Relaxed crystal structures

Na5CrCl8 (Cmmm), relaxed in r2SCAN+U+rVV10:
{"group": "Cmmm", "cell": {"a": 7.763, "b": 10.914, "c": 7.815}, "sites": [["Na", "2a", 0, 0, 0], ["Na", "8m", 0.25, 0.25, 0.2426], ["Cr", "2d", 0, 0, 0.5], ["Cl", "4i", 0, 0.2508, 0], ["Cl", "4j", 0, 0.2187, 0.5], ["Cl", "8o", 0.2173, 0, 0.2871]]}

Rb2CrCl4 (Cmce), relaxed in r2SCAN+U+rVV10:
{"group": "Cmce", "cell": {"a": 15.746, "b": 7.135, "c": 7.135}, "sites": [["Cr", "4a", 0, 0, 0], ["Rb", "8d", 0.3603, 0, 0], ["Cl", "8d", 0.1551, 0, 0], ["Cl", "8f", 0, 0.2365, 0.2365]]}

RbCrCl3 (I4/mcm), relaxed in r2SCAN+U+rVV10:
{"group": "I4/mcm", "cell": {"a": 7.105, "c": 9.821}, "sites": [["Rb", "4a", 0, 0, 0.25], ["Cr", "4d", 0, 0.5, 0], ["Cl", "4b", 0, 0.5, 0.25], ["Cl", "8h", 0.2375, 0.7375, 0]]}

CsCrCl3 (I4/mcm), relaxed in r2SCAN+U+rVV10:
{"group": "I4/mcm", "cell": {"a": 7.244, "c": 9.894}, "sites": [["Cs", "4a", 0, 0, 0.25], ["Cr", "4d", 0, 0.5, 0], ["Cl", "4b", 0, 0.5, 0.25], ["Cl", "8h", 0.2335, 0.7335, 0]]}

Cs2CrCl6 (I4/mmm), relaxed in r2SCAN+U+rVV10:
{"group": "I4/mmm", "cell": {"a": 7.028, "c": 10.394}, "sites": [["Cr", "2a", 0, 0, 0], ["Cs", "4d", 0, 0.5, 0.25], ["Cl", "4e", 0, 0, 0.2247], ["Cl", "8h", 0.2303, 0.2303, 0]]}

RbCrCl3 (P4/mbm), relaxed in r2SCAN+U+rVV10:
{"group": "P4/mbm", "cell": {"a": 7.113, "c": 4.906}, "sites": [["Rb", "2a", 0, 0, 0], ["Cr", "2c", 0, 0.5, 0.5], ["Cl", "2d", 0, 0.5, 0], ["Cl", "4h", 0.2372, 0.7372, 0.5]]}

KCrCl3 (C2/c), relaxed in r2SCAN+U+rVV10:
{"group": "I2/a", "cell": {"a": 9.501, "b": 7.193, "c": 7.033, "beta": 89.5}, "sites": [["Cr", "4a", 0, 0, 0], ["K", "4e", 0.25, 0.5045, 0], ["Cl", "4e", 0.25, 0.0758, 0], ["Cl", "8f", -0.0379, 0.2347, 0.2353]]}

TlCrCl3 (C2/c), relaxed in r2SCAN+U+rVV10:
{"group": "I2/a", "cell": {"a": 9.588, "b": 7.192, "c": 7.043, "beta": 89.6}, "sites": [["Cr", "4a", 0, 0, 0], ["Tl", "4e", 0.25, 0.5035, 0], ["Cl", "4e", 0.25, 0.0575, 0], ["Cl", "8f", -0.0284, 0.2356, 0.236]]}

TlCrCl3 (Pnma), relaxed in r2SCAN+U+rVV10:
{"group": "Pnma", "cell": {"a": 7.038, "b": 9.577, "c": 7.21}, "sites": [["Cr", "4b", 0, 0, 0.5], ["Tl", "4c", -0.006, 0.25, 0.9967], ["Cl", "4c", 0.5062, 0.25, 0.0584], ["Cl", "8d", 0.2577, 0.0291, 0.7714]]}

TlCrCl3 (P21/c), relaxed in r2SCAN+U+rVV10:
{"group": "P2_1/c", "cell": {"a": 3.944, "b": 14.279, "c": 8.785, "beta": 94.2}, "sites": [["Tl", "4e", 0.7671, 0.1718, 0.5597], ["Cr", "4e", 0.235, 0.0506, 0.1596], ["Cl", "4e", 0.264, 0.2013, 0.272], ["Cl", "4e", 0.7014, -0.0044, 0.3254], ["Cl", "4e", -0.203, 0.1004, -0.0333]]}
